Relaxed surfaces of OsMo15 (Pm-3m)

Miller indices refer to the conventional cell with roughly a = 6.3 Å. A slab's termination, or an adsorbate's site, needn't be the most stable one. Unless it was free, the lattice is the bulk crystal's, which may come from another functional.

A (110) slab with Mo7Os beyond the crystal's formula (37 Mo and 3 Os atoms), relaxed in r2SCAN:
40
Lattice="6.2881 0 0 0 8.8927 0 0 0 23.4727" pbc="T T F"
Mo 3.144 0 7.336
Mo 0 0 7.38
Mo 1.567 2.231 7.356
Mo 4.721 2.231 7.356
Mo 3.144 4.446 7.406
Mo 1.567 6.662 7.356
Mo 4.721 6.662 7.356
Os 0 4.446 7.504
Mo 1.583 0 9.467
Mo 4.705 0 9.467
Mo 0 2.211 9.511
Mo 3.144 2.215 9.488
Mo 1.593 4.446 9.524
Mo 4.695 4.446 9.524
Mo 0 6.681 9.511
Mo 3.144 6.678 9.488
Os 0 0 11.736
Mo 3.144 0 11.736
Mo 1.582 2.224 11.736
Mo 4.706 2.224 11.736
Mo 0 4.446 11.736
Mo 3.144 4.446 11.736
Mo 1.582 6.668 11.736
Mo 4.706 6.668 11.736
Mo 1.593 4.446 13.949
Mo 4.695 4.446 13.949
Mo 1.583 0 14.005
Mo 4.705 0 14.005
Mo 0 2.211 13.962
Mo 3.144 2.215 13.985
Mo 0 6.681 13.962
Mo 3.144 6.678 13.985
Os 0 4.446 15.969
Mo 0 0 16.092
Mo 3.144 0 16.137
Mo 1.567 2.231 16.117
Mo 4.721 2.231 16.117
Mo 3.144 4.446 16.067
Mo 1.567 6.662 16.117
Mo 4.721 6.662 16.117

A (110) slab with Mo16 beyond the crystal's formula (76 Mo and 4 Os atoms), relaxed in r2SCAN:
80
Lattice="8.8927 0 0 0 12.5762 0 0 0 23.4727" pbc="T T F"
Mo 0 3.154 7.346
Mo 0 9.422 7.346
Mo 0 0 7.379
Mo 4.446 0 7.395
Mo 2.225 1.587 7.374
Mo 6.668 1.587 7.374
Mo 4.446 3.174 7.39
Mo 2.232 4.737 7.359
Mo 6.66 4.737 7.359
Mo 0 6.288 7.381
Mo 2.232 7.839 7.359
Mo 6.66 7.839 7.359
Mo 4.446 9.402 7.39
Mo 2.225 10.989 7.374
Mo 6.668 10.989 7.374
Os 4.446 6.288 7.502
Mo 2.206 0 9.51
Mo 6.686 0 9.51
Mo 0 1.582 9.475
Mo 4.446 1.568 9.495
Mo 2.218 3.146 9.493
Mo 6.675 3.146 9.493
Mo 0 4.706 9.472
Mo 4.446 4.691 9.526
Mo 2.214 6.288 9.518
Mo 6.679 6.288 9.518
Mo 0 7.87 9.472
Mo 4.446 7.885 9.526
Mo 2.218 9.43 9.493
Mo 6.675 9.43 9.493
Mo 0 10.994 9.475
Mo 4.446 11.008 9.495
Os 0 0 11.736
Mo 4.446 0 11.736
Mo 2.227 1.577 11.736
Mo 6.666 1.577 11.736
Mo 0 3.143 11.736
Mo 4.446 3.126 11.736
Mo 2.227 4.704 11.736
Mo 6.666 4.704 11.736
Os 0 6.288 11.736
Mo 4.446 6.288 11.736
Mo 2.227 7.872 11.736
Mo 6.666 7.872 11.736
Mo 0 9.433 11.736
Mo 4.446 9.45 11.736
Mo 2.227 10.999 11.736
Mo 6.666 10.999 11.736
Mo 4.446 4.691 13.947
Mo 4.446 7.885 13.947
Mo 2.206 0 13.963
Mo 6.686 0 13.963
Mo 0 1.582 13.998
Mo 4.446 1.568 13.978
Mo 2.218 3.146 13.98
Mo 6.675 3.146 13.98
Mo 0 4.706 14.001
Mo 2.214 6.288 13.954
Mo 6.679 6.288 13.954
Mo 0 7.87 14.001
Mo 2.218 9.43 13.98
Mo 6.675 9.43 13.98
Mo 0 10.994 13.998
Mo 4.446 11.008 13.978
Os 4.446 6.288 15.971
Mo 0 0 16.094
Mo 4.446 0 16.078
Mo 2.225 1.587 16.099
Mo 6.668 1.587 16.099
Mo 0 3.154 16.127
Mo 4.446 3.174 16.083
Mo 2.232 4.737 16.114
Mo 6.66 4.737 16.114
Mo 0 6.288 16.092
Mo 2.232 7.839 16.114
Mo 6.66 7.839 16.114
Mo 0 9.422 16.127
Mo 4.446 9.402 16.083
Mo 2.225 10.989 16.099
Mo 6.668 10.989 16.099

A (110) slab with Mo24 beyond the crystal's formula (39 Mo and 1 Os atoms), relaxed in r2SCAN:
40
Lattice="6.2881 0 0 0 8.8927 0 0 0 23.4727" pbc="T T F"
Mo 0 0 7.379
Mo 3.144 0 7.356
Mo 1.572 2.229 7.379
Mo 4.716 2.229 7.379
Mo 0 4.446 7.389
Mo 3.144 4.446 7.37
Mo 1.572 6.664 7.379
Mo 4.716 6.664 7.379
Mo 1.581 0 9.477
Mo 4.707 0 9.477
Mo 0 2.209 9.516
Mo 3.144 2.221 9.498
Mo 1.571 4.446 9.498
Mo 4.717 4.446 9.498
Mo 0 6.684 9.516
Mo 3.144 6.671 9.498
Os 0 0 11.736
Mo 3.144 0 11.736
Mo 1.579 2.229 11.736
Mo 4.709 2.229 11.736
Mo 0 4.446 11.736
Mo 3.144 4.446 11.736
Mo 1.579 6.663 11.736
Mo 4.709 6.663 11.736
Mo 1.581 0 13.996
Mo 4.707 0 13.996
Mo 0 2.209 13.957
Mo 3.144 2.221 13.975
Mo 1.571 4.446 13.975
Mo 4.717 4.446 13.975
Mo 0 6.684 13.957
Mo 3.144 6.671 13.975
Mo 0 0 16.094
Mo 3.144 0 16.116
Mo 1.572 2.229 16.093
Mo 4.716 2.229 16.093
Mo 0 4.446 16.083
Mo 3.144 4.446 16.103
Mo 1.572 6.664 16.093
Mo 4.716 6.664 16.093

A (110) slab with Mo8 beyond the crystal's formula (38 Mo and 2 Os atoms), relaxed in r2SCAN:
40
Lattice="6.2881 0 0 0 8.8927 0 0 0 23.4954" pbc="T T F"
Mo 1.598 0 7.368
Mo 4.69 0 7.368
Mo 0 2.193 7.428
Mo 3.144 2.201 7.382
Mo 1.568 4.446 7.387
Mo 4.72 4.446 7.387
Mo 0 6.7 7.428
Mo 3.144 6.692 7.382
Os 0 0 9.537
Mo 3.144 0 9.509
Mo 1.579 2.228 9.509
Mo 4.709 2.228 9.509
Mo 0 4.446 9.513
Mo 3.144 4.446 9.489
Mo 1.579 6.664 9.509
Mo 4.709 6.664 9.509
Mo 0 2.223 11.748
Mo 3.144 2.223 11.748
Mo 1.583 4.446 11.731
Mo 4.705 4.446 11.731
Mo 0 6.67 11.748
Mo 3.144 6.67 11.748
Mo 1.583 0 11.764
Mo 4.705 0 11.764
Mo 0 0 13.982
Mo 3.144 0 14.006
Mo 1.579 2.218 13.987
Mo 4.709 2.218 13.987
Os 0 4.446 13.958
Mo 3.144 4.446 13.986
Mo 1.579 6.675 13.987
Mo 4.709 6.675 13.987
Mo 1.568 0 16.109
Mo 4.72 0 16.109
Mo 3.144 2.246 16.113
Mo 0 2.254 16.068
Mo 1.598 4.446 16.127
Mo 4.69 4.446 16.127
Mo 0 6.639 16.068
Mo 3.144 6.647 16.113

A (110) slab with Mo12Os2 beyond the crystal's formula (72 Mo and 6 Os atoms), relaxed in r2SCAN:
78
Lattice="6.2881 0 0 0 17.7855 0 0 0 23.4727" pbc="T T F"
Mo 3.144 8.908 7.348
Mo 3.144 17.77 7.348
Mo 1.571 2.204 7.356
Mo 4.718 2.204 7.356
Mo 3.144 4.446 7.405
Mo 1.571 6.688 7.356
Mo 4.718 6.688 7.356
Mo 0 8.986 7.378
Mo 1.558 11.11 7.4
Mo 4.73 11.11 7.4
Mo 1.558 15.568 7.4
Mo 4.73 15.568 7.4
Mo 0 17.693 7.378
Os 0 4.446 7.503
Os 0 13.339 7.609
Mo 0 2.197 9.499
Mo 3.144 2.218 9.486
Mo 1.595 4.446 9.509
Mo 4.693 4.446 9.509
Mo 0 6.696 9.499
Mo 3.144 6.674 9.486
Mo 1.583 8.904 9.478
Mo 4.705 8.904 9.478
Mo 0 11.099 9.527
Mo 3.144 11.145 9.485
Mo 1.626 13.339 9.535
Mo 4.662 13.339 9.535
Mo 3.144 15.534 9.485
Mo 0 15.579 9.527
Mo 1.583 17.774 9.478
Mo 4.705 17.774 9.478
Os 0 0 11.736
Mo 3.144 0 11.736
Mo 1.579 2.22 11.725
Mo 4.709 2.22 11.725
Mo 0 4.446 11.742
Mo 3.144 4.446 11.723
Mo 1.579 6.672 11.725
Mo 4.709 6.672 11.725
Os 0 8.893 11.736
Mo 3.144 8.893 11.736
Mo 1.579 11.113 11.748
Mo 4.709 11.113 11.748
Mo 0 13.339 11.731
Mo 1.579 15.565 11.748
Mo 4.709 15.565 11.748
Mo 3.144 13.339 11.75
Mo 0 2.206 13.946
Mo 1.626 4.446 13.937
Mo 4.662 4.446 13.937
Mo 0 6.687 13.946
Mo 1.583 0.011 13.995
Mo 4.705 0.011 13.995
Mo 3.144 2.252 13.988
Mo 3.144 6.641 13.988
Mo 1.583 8.881 13.995
Mo 4.705 8.881 13.995
Mo 0 11.09 13.974
Mo 3.144 11.111 13.987
Mo 1.595 13.339 13.964
Mo 4.693 13.339 13.964
Mo 0 15.588 13.974
Mo 3.144 15.567 13.987
Os 0 4.446 15.863
Os 0 13.339 15.969
Mo 3.144 0.016 16.125
Mo 0 0.093 16.095
Mo 1.558 2.218 16.073
Mo 4.73 2.218 16.073
Mo 1.558 6.675 16.073
Mo 4.73 6.675 16.073
Mo 0 8.8 16.095
Mo 3.144 8.877 16.125
Mo 1.571 11.097 16.117
Mo 4.718 11.097 16.117
Mo 3.144 13.339 16.067
Mo 1.571 15.581 16.117
Mo 4.718 15.581 16.117

A (110) slab with MoOs beyond the crystal's formula (76 Mo and 6 Os atoms), relaxed in r2SCAN:
82
Lattice="8.8927 0 0 0 12.5762 0 0 0 27.8964" pbc="T T F"
Mo 0 11.011 7.726
Mo 2.211 11.024 9.435
Mo 6.682 11.024 9.435
Mo 2.272 7.879 9.543
Mo 6.621 7.879 9.543
Mo 0 9.435 9.508
Mo 0 12.568 9.54
Mo 2.25 1.567 9.557
Mo 6.642 1.567 9.557
Mo 0 3.137 9.578
Mo 4.446 3.136 9.62
Mo 2.24 4.726 9.574
Mo 6.653 4.726 9.574
Mo 0 6.333 9.625
Mo 4.446 9.444 9.598
Os 4.446 6.28 9.726
Os 4.446 12.539 9.697
Mo 2.209 0.013 11.72
Mo 6.684 0.013 11.72
Mo 0 1.611 11.708
Mo 4.446 1.578 11.729
Mo 2.221 3.145 11.705
Mo 6.671 3.145 11.705
Mo 0 4.702 11.673
Mo 4.446 4.688 11.743
Mo 2.218 6.288 11.724
Mo 6.675 6.288 11.724
Mo 0 7.837 11.699
Mo 4.446 7.892 11.733
Mo 2.214 9.428 11.695
Mo 6.679 9.428 11.695
Mo 0 10.988 11.704
Mo 4.446 10.983 11.73
Os 0 0 13.948
Mo 4.446 0 13.948
Mo 0 3.136 13.929
Mo 4.446 3.14 13.946
Mo 2.228 4.703 13.945
Mo 6.665 4.703 13.945
Os 0 6.288 13.948
Mo 4.446 6.288 13.948
Mo 2.231 10.999 13.939
Mo 6.662 10.999 13.939
Mo 2.231 1.577 13.958
Mo 6.662 1.577 13.958
Mo 2.228 7.873 13.951
Mo 6.665 7.873 13.951
Mo 0 9.441 13.967
Mo 4.446 9.436 13.95
Mo 0 1.588 16.192
Mo 4.446 1.593 16.167
Mo 2.214 3.148 16.201
Mo 6.679 3.148 16.201
Mo 0 4.739 16.198
Mo 4.446 4.684 16.164
Mo 2.218 6.288 16.173
Mo 6.675 6.288 16.173
Mo 0 7.874 16.224
Mo 4.446 7.888 16.154
Mo 2.221 9.431 16.191
Mo 6.671 9.431 16.191
Mo 0 10.965 16.189
Mo 4.446 10.998 16.168
Mo 2.209 12.564 16.176
Mo 6.684 12.564 16.176
Os 4.446 0.037 18.199
Os 4.446 6.297 18.171
Mo 4.446 3.132 18.298
Mo 0 6.243 18.271
Mo 2.24 7.85 18.322
Mo 6.653 7.85 18.322
Mo 0 9.439 18.318
Mo 4.446 9.44 18.277
Mo 2.25 11.01 18.339
Mo 6.642 11.01 18.339
Mo 0 0.008 18.357
Mo 0 3.141 18.388
Mo 2.272 4.698 18.354
Mo 6.621 4.698 18.354
Mo 2.211 1.552 18.462
Mo 6.682 1.552 18.462
Mo 0 1.565 20.171

A (110) slab with MoOs31 beyond the crystal's formula (46 Mo and 34 Os atoms), relaxed in r2SCAN:
80
Lattice="10.8913 0 0 3.6304 10.2685 0 0 0 23.4727" pbc="T T F"
Os 1.935 2.627 7.322
Os 4.717 2.647 7.331
Os 7.385 2.623 7.304
Os 10.162 2.631 7.316
Os 4.619 5.772 7.437
Os 10.065 5.768 7.449
Os 5.846 8.1 7.446
Os 0.586 0.222 7.488
Os 6.029 0.229 7.491
Os 3.305 0.404 7.466
Os 8.757 0.399 7.459
Os 1.886 5.28 7.491
Os 7.33 5.293 7.496
Os 3.139 7.998 7.492
Os 8.585 7.985 7.504
Os 11.294 8.107 7.459
Mo 2.695 3.821 9.45
Mo 8.161 3.803 9.423
Mo 5.395 3.862 9.401
Mo 10.83 3.854 9.389
Mo 10.055 1.244 9.514
Mo 1.871 1.255 9.519
Mo 4.616 1.261 9.523
Mo 7.333 1.261 9.505
Mo 3.489 6.383 9.548
Mo 6.203 6.438 9.483
Mo 11.67 6.438 9.49
Mo 4.489 8.925 9.508
Mo 9.947 8.936 9.522
Mo 7.224 8.982 9.527
Mo 12.672 8.979 9.545
Mo 8.92 6.371 9.564
Mo 2.75 0.004 11.73
Mo 5.489 0.004 11.735
Mo 8.195 0.013 11.74
Mo 0.931 2.602 11.719
Mo 3.657 2.581 11.737
Mo 6.391 2.603 11.718
Mo 9.102 2.584 11.739
Mo 4.512 5.128 11.739
Os 7.244 5.115 11.746
Mo 9.968 5.118 11.735
Mo 5.42 7.698 11.74
Mo 8.125 7.712 11.731
Mo 10.865 7.696 11.741
Mo 13.578 7.698 11.741
Os 3.672 10.266 11.739
Mo 12.68 5.101 11.751
Mo 4.679 1.323 13.925
Mo 10.136 1.334 13.948
Mo 8.981 6.442 13.934
Mo 10.023 8.988 13.945
Mo 12.764 9.038 13.94
Mo 1.93 1.268 13.97
Mo 7.383 1.268 13.982
Mo 5.496 3.88 13.997
Mo 10.926 3.879 14.025
Mo 6.302 6.443 13.964
Mo 11.724 6.448 13.964
Mo 3.548 6.454 13.954
Mo 4.596 8.992 13.963
Mo 7.308 9.034 13.951
Mo 2.791 3.832 14.081
Mo 8.24 3.838 14.087
Os 3.542 1.931 16.025
Os 8.988 1.925 16.041
Os 6.281 2.438 15.988
Os 11.728 2.425 15.996
Os 4.846 7.306 16.024
Os 10.292 7.293 16.009
Os 7.57 7.475 15.985
Os 13.015 7.486 15.981
Os 5.961 9.857 16.021
Os 11.407 9.855 16.012
Os 8.671 9.968 15.977
Os 14.118 9.962 15.981
Os 3.436 5.065 16.147
Os 6.217 5.076 16.144
Os 8.884 5.055 16.147
Os 11.669 5.07 16.16

A (110) slab with Mo14 beyond the crystal's formula (74 Mo and 4 Os atoms), relaxed in r2SCAN:
78
Lattice="6.2881 0 0 0 17.7855 0 0 0 23.4727" pbc="T T F"
Mo 3.144 8.915 7.347
Mo 3.144 17.763 7.347
Mo 0 0.038 7.39
Mo 1.564 2.234 7.369
Mo 4.724 2.234 7.369
Mo 1.564 6.659 7.369
Mo 4.724 6.659 7.369
Mo 0 8.855 7.39
Mo 1.583 11.047 7.402
Mo 4.705 11.047 7.402
Mo 3.144 13.339 7.423
Mo 1.583 15.632 7.402
Mo 4.705 15.632 7.402
Os 0 4.446 7.544
Mo 3.144 4.446 7.451
Mo 1.578 0.015 9.491
Mo 4.71 0.015 9.491
Mo 0 2.227 9.536
Mo 3.144 2.214 9.517
Mo 0 6.666 9.536
Mo 3.144 6.678 9.517
Mo 1.578 8.878 9.491
Mo 4.71 8.878 9.491
Mo 0 11.128 9.474
Mo 3.144 11.087 9.471
Mo 1.575 13.339 9.45
Mo 4.714 13.339 9.45
Mo 0 15.55 9.474
Mo 3.144 15.591 9.471
Mo 1.588 4.446 9.559
Mo 4.7 4.446 9.559
Os 0 0 11.736
Mo 3.144 0 11.736
Os 0 8.893 11.736
Mo 3.144 8.893 11.736
Mo 1.578 11.119 11.707
Mo 4.71 11.119 11.707
Mo 0 13.339 11.707
Mo 3.144 13.339 11.669
Mo 1.578 15.559 11.707
Mo 4.71 15.559 11.707
Mo 1.578 2.226 11.765
Mo 4.71 2.226 11.765
Mo 0 4.446 11.765
Mo 3.144 4.446 11.803
Mo 1.578 6.666 11.765
Mo 4.71 6.666 11.765
Mo 0 11.12 13.936
Mo 1.588 13.339 13.913
Mo 4.7 13.339 13.913
Mo 0 15.559 13.936
Mo 0 2.235 13.999
Mo 3.144 2.194 14.001
Mo 1.575 4.446 14.022
Mo 4.714 4.446 14.022
Mo 0 6.658 13.999
Mo 3.144 6.699 14.001
Mo 1.578 8.908 13.982
Mo 4.71 8.908 13.982
Mo 3.144 11.107 13.956
Mo 3.144 15.571 13.956
Mo 1.578 17.771 13.982
Mo 4.71 17.771 13.982
Os 0 13.339 15.929
Mo 3.144 4.446 16.049
Mo 3.144 13.339 16.022
Mo 3.144 0.023 16.126
Mo 1.583 2.154 16.07
Mo 4.705 2.154 16.07
Mo 1.583 6.739 16.07
Mo 4.705 6.739 16.07
Mo 0 8.931 16.083
Mo 3.144 8.87 16.126
Mo 1.564 11.126 16.103
Mo 4.724 11.126 16.103
Mo 1.564 15.552 16.103
Mo 4.724 15.552 16.103
Mo 0 17.748 16.083

A (110) slab with Mo7Os beyond the crystal's formula (82 Mo and 6 Os atoms), relaxed in r2SCAN:
88
Lattice="6.2881 0 0 0 17.7855 0 0 0 27.9191" pbc="T T F"
Mo 1.559 0.251 7.402
Mo 4.729 0.251 7.402
Mo 3.144 2.074 7.418
Mo 0 2.152 7.482
Mo 1.575 2.277 9.543
Mo 4.713 2.277 9.543
Mo 3.144 8.894 9.547
Mo 1.564 15.534 9.52
Mo 4.724 15.534 9.52
Mo 0 17.743 9.518
Mo 3.144 17.734 9.5
Mo 3.144 4.468 9.576
Mo 1.569 6.682 9.567
Mo 4.719 6.682 9.567
Mo 0 8.902 9.595
Mo 1.57 11.121 9.575
Mo 4.718 11.121 9.575
Mo 3.144 13.344 9.624
Os 0 4.465 9.663
Os 0 13.342 9.724
Mo 3.144 2.212 11.75
Mo 1.59 4.455 11.736
Mo 4.698 4.455 11.736
Mo 0 6.675 11.719
Mo 3.144 6.678 11.703
Mo 1.582 8.891 11.691
Mo 4.706 8.891 11.691
Mo 0 11.102 11.732
Mo 3.144 11.107 11.709
Mo 1.593 13.341 11.749
Mo 4.695 13.341 11.749
Mo 0 15.571 11.736
Mo 3.144 15.564 11.716
Mo 1.583 17.78 11.721
Mo 4.705 17.78 11.721
Mo 0 2.198 11.777
Os 0 0 13.96
Mo 3.144 0 13.96
Mo 1.583 2.246 13.961
Mo 4.705 2.246 13.961
Mo 0 4.458 13.956
Mo 3.144 4.465 13.957
Mo 1.58 6.673 13.954
Mo 4.708 6.673 13.954
Os 0 8.893 13.96
Mo 3.144 8.893 13.96
Mo 1.58 11.112 13.965
Mo 4.708 11.112 13.965
Mo 0 13.328 13.963
Mo 3.144 13.32 13.962
Mo 1.583 15.539 13.959
Mo 4.705 15.539 13.959
Mo 0 15.587 16.142
Mo 1.583 0.005 16.198
Mo 4.705 0.005 16.198
Mo 0 2.215 16.183
Mo 3.144 2.222 16.203
Mo 1.593 4.445 16.171
Mo 4.695 4.445 16.171
Mo 0 6.683 16.187
Mo 3.144 6.679 16.21
Mo 1.582 8.894 16.228
Mo 4.706 8.894 16.228
Mo 0 11.111 16.2
Mo 3.144 11.107 16.216
Mo 1.59 13.33 16.183
Mo 4.698 13.33 16.183
Mo 3.144 15.573 16.169
Os 0 4.443 18.195
Mo 3.144 4.441 18.295
Mo 1.57 6.664 18.344
Mo 4.718 6.664 18.344
Mo 0 8.883 18.324
Os 0 13.32 18.256
Mo 3.144 13.317 18.343
Mo 0 0.043 18.401
Mo 3.144 0.052 18.419
Mo 1.564 2.251 18.399
Mo 4.724 2.251 18.399
Mo 3.144 8.891 18.372
Mo 1.569 11.104 18.352
Mo 4.719 11.104 18.352
Mo 1.575 15.508 18.376
Mo 4.713 15.508 18.376
Mo 0 15.634 20.437
Mo 3.144 15.711 20.501
Mo 1.559 17.535 20.517
Mo 4.729 17.535 20.517
